Relaxed structures: Im-3m W(110) on C2/m Ca3V2O8(11-2)

8 cells of W(110) on 1 of Ca3V2O8(11-2), with [1-11] along [1-10]; the film is strained by +3.7% and −5.0% in the plane and +0.8% along its normal. The learned potential PET-MAD placed the film on the substrate, for up to three pairs of terminations. DFT then relaxed up to 6 Å on each side of the interface, with the rest of the substrate held and the rest of the film rigid, and the same atoms of each slab alone.

The interface (Ca21O56V14W48), relaxed in r2SCAN+rVV10:
139
Lattice="5.4898 0 0 2.6981 10.1354 0 0 0 46.08" pbc="T T F"
O 1.995 3.261 6.592
O 1.19 0.019 7.022
O 3.964 0.737 7.125
O 2.246 5.912 7.363
Ca 5.708 2.117 7.746
V 2.597 4.253 7.764
Ca 2.639 8.289 7.799
O 5.787 8.315 7.842
V 5.395 10.031 7.8
O 4.311 4.069 8.107
Ca 5.513 6.083 8.112
O 1.615 3.74 9.12
O 2.407 0.473 9.399
O 3.89 7.001 9.556
O 7.801 9.318 9.727
O 6.612 6.485 10.071
O 5.219 1.996 10.155
V 2.725 6.441 10.71
V 5.367 0.404 10.846
Ca 2.775 2.297 10.776
Ca 5.471 8.6 10.764
Ca 5.509 4.274 10.864
O 3.097 4.837 11.191
O 1.248 0.137 11.846
O 4.004 0.262 11.852
O 2.773 7.443 12.061
O 5.497 5.775 12.486
O 1.422 2.957 12.734
O 4.116 2.953 12.74
O 5.511 8.443 13.256
Ca 2.8 0.651 13.709
V 5.518 2.675 13.69
Ca 2.766 4.748 13.75
V 5.504 6.821 13.811
Ca 2.733 8.846 13.791
O 5.511 1.054 14.244
O 4.11 6.539 14.767
O 6.906 6.543 14.761
O 5.524 3.722 15.015
O 2.759 2.054 15.44
O 4.076 9.367 15.694
O 6.871 9.371 15.687
O 2.773 4.722 16.21
V 5.477 9.089 16.643
Ca 5.517 1.027 16.704
Ca 5.484 5.125 16.745
Ca 2.759 7.065 16.663
V 2.766 3.1 16.765
O 5.47 7.468 17.198
O 1.372 2.818 17.721
O 4.168 2.823 17.714
O 2.786 0.001 17.968
O 2.719 8.468 18.393
O 6.827 5.647 18.647
O 4.133 5.651 18.641
O 5.524 1.001 19.163
Ca 5.51 3.344 19.616
V 2.739 5.369 19.597
Ca 2.745 1.404 19.698
Ca 5.477 7.442 19.657
V 2.725 9.515 19.718
O 2.732 3.747 20.151
O 4.127 9.237 20.668
O 6.821 9.233 20.674
O 2.746 6.415 20.922
O 5.314 4.798 21.279
O 1.171 2.122 21.477
O 3.883 1.622 21.65
O 5.55 7.376 22.185
V 5.38 1.646 22.494
Ca 2.806 3.571 22.615
Ca 2.479 7.915 22.56
V 5.419 5.735 22.662
Ca 5.301 9.906 22.684
O 0.228 0.062 23.105
O 6.801 5.261 23.615
O 4.047 5.401 23.634
O 5.041 2.769 23.673
O 2.265 1.825 24.297
O 6.554 8.658 24.461
O 3.781 7.979 24.612
Ca 5.374 4.188 25.35
Ca 2.58 6.171 25.421
Ca 2.726 10.047 25.419
V 5.26 8.15 25.526
V 2.72 2.315 25.911
O 5.748 6.437 26.036
O 3.271 4.065 26.129
O 4.322 1.625 26.262
O 4.817 9.738 26.252
O 1.114 2.865 26.731
W 5.621 6.671 28.047
W 3.573 4.192 28.239
W 4.907 9.171 28.177
W 4.213 1.529 28.255
W 1.557 1.611 28.363
W 6.232 4.113 28.425
W 2.894 6.688 28.483
W 7.618 9.155 28.487
W 5.25 2.843 30.54
W 2.538 2.851 30.543
W 1.81 5.387 30.545
W 0.487 0.314 30.561
W 3.201 0.305 30.593
W 4.589 5.401 30.59
W 3.907 7.904 30.582
W 6.587 7.92 30.58
W 1.49 1.585 32.82
W 4.243 1.583 32.819
W 3.549 4.117 32.815
W 6.3 4.111 32.818
W 5.6 6.644 32.825
W 2.848 6.651 32.819
W 4.893 9.186 32.828
W 7.641 9.18 32.822
W 0.476 0.314 35.081
W 3.221 0.314 35.081
W 2.523 2.848 35.081
W 5.268 2.848 35.081
W 1.825 5.382 35.081
W 4.57 5.382 35.081
W 3.872 7.916 35.081
W 6.617 7.916 35.081
W 1.5 1.582 37.324
W 4.245 1.582 37.324
W 3.547 4.116 37.324
W 6.292 4.116 37.324
W 2.849 6.65 37.324
W 5.594 6.65 37.324
W 4.896 9.184 37.324
W 7.641 9.184 37.324
W 0.477 0.317 39.49
W 3.222 0.317 39.49
W 2.524 2.851 39.49
W 5.269 2.851 39.49
W 1.826 5.385 39.49
W 4.571 5.385 39.49
W 3.873 7.919 39.49
W 6.618 7.919 39.49

The strained slab of Im-3m W(110) alone (W48), relaxed in r2SCAN+rVV10:
48
Lattice="5.4898 0 0 2.6981 10.1354 0 0 0 25.6" pbc="T T F"
W 1.492 1.499 7.212
W 4.237 1.499 7.212
W 3.539 4.033 7.212
W 6.284 4.033 7.212
W 2.841 6.567 7.212
W 5.586 6.567 7.212
W 4.888 9.101 7.212
W 7.633 9.101 7.212
W 0.469 0.232 9.403
W 3.214 0.232 9.403
W 2.516 2.766 9.403
W 5.26 2.766 9.403
W 1.818 5.3 9.403
W 4.563 5.3 9.403
W 3.865 7.834 9.403
W 6.609 7.834 9.403
W 1.492 1.499 11.666
W 4.237 1.499 11.666
W 3.539 4.033 11.666
W 6.284 4.033 11.666
W 2.841 6.567 11.666
W 5.586 6.567 11.666
W 4.888 9.101 11.666
W 7.633 9.101 11.666
W 0.469 0.232 13.925
W 3.213 0.232 13.925
W 2.515 2.766 13.925
W 5.26 2.766 13.925
W 1.818 5.3 13.925
W 4.562 5.3 13.925
W 3.864 7.834 13.925
W 6.609 7.834 13.925
W 1.493 1.501 16.168
W 4.238 1.501 16.168
W 3.54 4.034 16.168
W 6.285 4.034 16.168
W 2.842 6.568 16.168
W 5.587 6.568 16.168
W 4.889 9.102 16.168
W 7.634 9.102 16.168
W 0.47 0.235 18.334
W 3.215 0.235 18.334
W 2.517 2.769 18.334
W 5.262 2.769 18.334
W 1.819 5.303 18.334
W 4.564 5.303 18.334
W 3.866 7.837 18.334
W 6.611 7.837 18.334
